Relaxed crystal structures

Ni2O2(OH) (Cmc21), relaxed in r2SCAN+U:
{"group": "Cmc2_1", "cell": {"a": 2.832, "b": 14.217, "c": 5.191}, "sites": [["Ni", "4a", 0, 0.0026, 0], ["Ni", "4a", 0, 0.3049, 0.2764], ["O", "4a", 0, 0.1083, 0.7409], ["O", "4a", 0, 0.2726, 0.886], ["O", "4a", 0, 0.446, 0.7529], ["H", "4a", 0, 0.3755, 0.7887]]}

Ni5O8 (C2/m), relaxed in r2SCAN+U:
{"group": "C2/m", "cell": {"a": 9.287, "b": 5.593, "c": 4.774, "beta": 97.24}, "sites": [["Ni", "2c", 0, 0, 0.5], ["Ni", "4g", 0, 0.252, 0], ["Ni", "4i", 0.7092, 0, 0.5633], ["O", "8j", 0.1165, 0.2285, 0.3511], ["O", "4i", 0.1034, 0, 0.854], ["O", "4i", 0.6103, 0, 0.8932]]}

Mg2Ni3O8 (C2/m), no spin, relaxed in r2SCAN+U:
{"group": "C2/m", "cell": {"a": 9.95, "b": 5.584, "c": 4.742, "beta": 108.08}, "sites": [["Ni", "2c", 0, 0, 0.5], ["Ni", "4g", 0, 0.2544, 0], ["Mg", "4i", 0.7196, 0, 0.6439], ["O", "8j", 0.1122, 0.2264, 0.3912], ["O", "4i", 0.1029, 0, 0.9021], ["O", "4i", 0.6082, 0, 0.9361]]}
